La6AgAuO12 (C2/m)

La6AgAuO12 was built from La3CuO6 (P-1; itself a constructed crystal) by replacing Cu by Ag, then replacing 50% of the Ag by Au in an ordered pattern.

The geometry is from r2SCAN (VASP, 520 eV cutoff) under symmetry constraints. Single-point runs followed with the hybrid HSE06 (Quantum ESPRESSO). Values from PBEsol (VASP) follow a separate relaxation.

Computing times, on virtual CPUs of a shared Intel Xeon server
Method | k-points | One run
r2SCAN (VASP) | 3×3×3 | not given
PBEsol (VASP) | 3×3×3 | not given
TPSS (Quantum ESPRESSO) | 3×3×3 | 9.4 min on 16 CPUs
SCAN+rVV10 (VASP) | 3×3×3 | not given
HSE06 (Quantum ESPRESSO) | 2×2×2 | 21 min on 16 CPUs
HSE12 (VASP) | 2×2×2 | not given
One run is the wall time to compute the 20-atom cell from scratch, at fixed geometry with those k-points, plus any analysis of its bands, orbitals and charges, which differs between methods.

Optical values are for the mean permittivity over polarisations, from direct transitions, broadened by 0.1 eV or more, and lack excitons, local fields and phonons. They have a k-mesh of their own (4×4×4), which can leave them a few per cent off. For HSE06 they come from the transitions of r2SCAN, all moved by the difference between the direct gaps, which can jump by a few tenths of an eV where that gap changes its k-point or its bands. The onset of absorption is not the band gap. In tests on known crystals, it was typically 23% too low in PBEsol and 8% too low in r2SCAN, but 9% too high with the hybrid HSE06. In tests on transparent crystals, the index at 589 nm was typically 11% too high in PBEsol and 6% too high in r2SCAN, and 3 or 4% off with the hybrid HSE06.

data_La6AgAuO12
_symmetry_space_group_name_H-M 'C2/m'
_symmetry_Int_Tables_number 12
_cell_length_a 7.96
_cell_length_b 11.5
_cell_length_c 7.135
_cell_angle_alpha 90
_cell_angle_beta 108.56
_cell_angle_gamma 90
loop_
_atom_site_label
_atom_site_fract_x
_atom_site_fract_y
_atom_site_fract_z
O1 0.1513 0.1245 0.6683
O2 0.3462 0.1249 0.3345
O3 0 0.1271 0
O4 0 0.3734 0
Au1 0 0.5 0.5
Ag1 0 0 0.5
La1 0.7511 0 0.0022
La2 0.0798 0.2506 0.2739

Ag has 4 O at 2.01 Å; Au has 4 O at 2.01 Å.

Property | r2SCAN | HSE06 | PBEsol
Band gap (eV) | 1.47 | 2.53 | 1.23
Formation energy (eV/atom) | −2.955 | n/a | −2.769
Volume per atom (Å³) | 15.48 | n/a | 15.09
Onset of strong absorption (10 per μm), in eV | 2.59 | 3.49 | 2.45
Reflectance at 589 nm (%) | 18.8 | 15.1 | 21.1
Refractive index at 589 nm | 2.52 | 2.27 | 2.68

In r2SCAN the gap is direct in this ordered cell; the valence edge is mainly O p and Au d; the conduction edge is mainly O p and Ag d.

At 0 K, the machine-learned potential SevenNet-0 finds a vibration that is very soft or unstable.